Relaxed crystal structures

CsIClF3 (Immm), relaxed in r2SCAN+rVV10:
{"group": "Immm", "cell": {"a": 5.921, "b": 7.1, "c": 13.658}, "sites": [["Cs", "4i", 0, 0, 0.1945], ["I", "2b", 0, 0.5, 0.5], ["I", "2d", 0.5, 0, 0.5], ["Cl", "4j", 0.5, 0, 0.3164], ["F", "4g", 0, 0.214, 0], ["F", "8l", 0, 0.3012, 0.392]]}

CsClF4 (Immm), relaxed in r2SCAN+rVV10:
{"group": "Immm", "cell": {"a": 5.385, "b": 6.648, "c": 11.996}, "sites": [["Cs", "4i", 0, 0, 0.2156], ["Cl", "2b", 0, 0.5, 0.5], ["Cl", "2d", 0.5, 0, 0.5], ["F", "4j", 0.5, 0, 0.3472], ["F", "4g", 0, 0.2289, 0], ["F", "8l", 0, 0.3092, 0.3918]]}

KClF4 (I4/mcm), relaxed in r2SCAN+rVV10:
{"group": "I4/mcm", "cell": {"a": 6.021, "c": 10.689}, "sites": [["K", "4a", 0, 0, 0.25], ["Cl", "4d", 0, 0.5, 0], ["F", "16l", 0.1511, 0.6511, 0.1198]]}

Cs2In2ClF5 (I4mm), relaxed in r2SCAN+rVV10:
{"group": "I4mm", "cell": {"a": 6.608, "c": 10.288}, "sites": [["Cs", "4b", 0, 0.5, 0.265], ["In", "2a", 0, 0, -0.0295], ["In", "2a", 0, 0, 0.5171], ["Cl", "2a", 0, 0, 0.213], ["F", "2a", 0, 0, 0.7676], ["F", "8c", 0.2235, 0.2235, 0.9651]]}

In2AlClF4 (P4/mmm), relaxed in r2SCAN+rVV10:
{"group": "P4/mmm", "cell": {"a": 3.642, "c": 10.103}, "sites": [["Al", "1a", 0, 0, 0], ["F", "2f", 0, 0.5, 0], ["F", "2g", 0, 0, 0.1754], ["In", "2h", 0.5, 0.5, 0.3045], ["Cl", "1b", 0, 0, 0.5]]}

Sr2InCl3F2 (I4/mmm), relaxed in r2SCAN:
{"group": "I4/mmm", "cell": {"a": 4.174, "c": 22.692}, "sites": [["In", "2a", 0, 0, 0], ["Cl", "2b", 0, 0, 0.5], ["Cl", "4e", 0, 0, 0.143], ["Sr", "4e", 0, 0, 0.3103], ["F", "4d", 0, 0.5, 0.25]]}

AgClF4 (I4/mcm), relaxed in r2SCAN:
{"group": "I4/mcm", "cell": {"a": 5.764, "c": 10.289}, "sites": [["Ag", "4a", 0, 0, 0.25], ["Cl", "4d", 0, 0.5, 0], ["F", "16l", 0.1582, 0.6582, 0.1265]]}

In2AlClF4 (P2), relaxed in r2SCAN+rVV10:
{"group": "P2", "cell": {"a": 3.651, "b": 3.652, "c": 10.242, "beta": 90.05}, "sites": [["In", "2e", 0.4008, 0, 0.6949], ["Al", "1a", 0, 0.4125, 0], ["Cl", "1b", 0, 0.4197, 0.5], ["F", "1a", 0, 0.9112, 0], ["F", "1c", 0.5, 0.41, 0], ["F", "2e", 0.0016, 0.4099, 0.8267]]}

CsAuClF2 (I4/mmm), relaxed in r2SCAN:
{"group": "I4/mmm", "cell": {"a": 6.982, "c": 10.61}, "sites": [["Cs", "4d", 0, 0.5, 0.25], ["Au", "2a", 0, 0, 0], ["Au", "2b", 0, 0, 0.5], ["Cl", "4e", 0, 0, 0.2858], ["F", "8h", 0.1972, 0.1972, 0]]}

CsAuClF2 (I4/mmm), relaxed in r2SCAN+rVV10:
{"group": "I4/mmm", "cell": {"a": 6.854, "c": 10.455}, "sites": [["Cs", "4d", 0, 0.5, 0.25], ["Au", "2a", 0, 0, 0], ["Au", "2b", 0, 0, 0.5], ["Cl", "4e", 0, 0, 0.2831], ["F", "8h", 0.2013, 0.2013, 0]]}

CsAuClF2 (C2/m), relaxed in r2SCAN+rVV10:
{"group": "C2/m", "cell": {"a": 11.239, "b": 6.713, "c": 7.265, "beta": 113.83}, "sites": [["Cs", "4i", 0.2149, 0, 0.6856], ["Au", "2a", 0, 0, 0], ["Au", "2d", 0, 0.5, 0.5], ["Cl", "4i", 0.2205, 0, 0.1674], ["F", "8j", 0.0478, 0.2929, 0.3562]]}
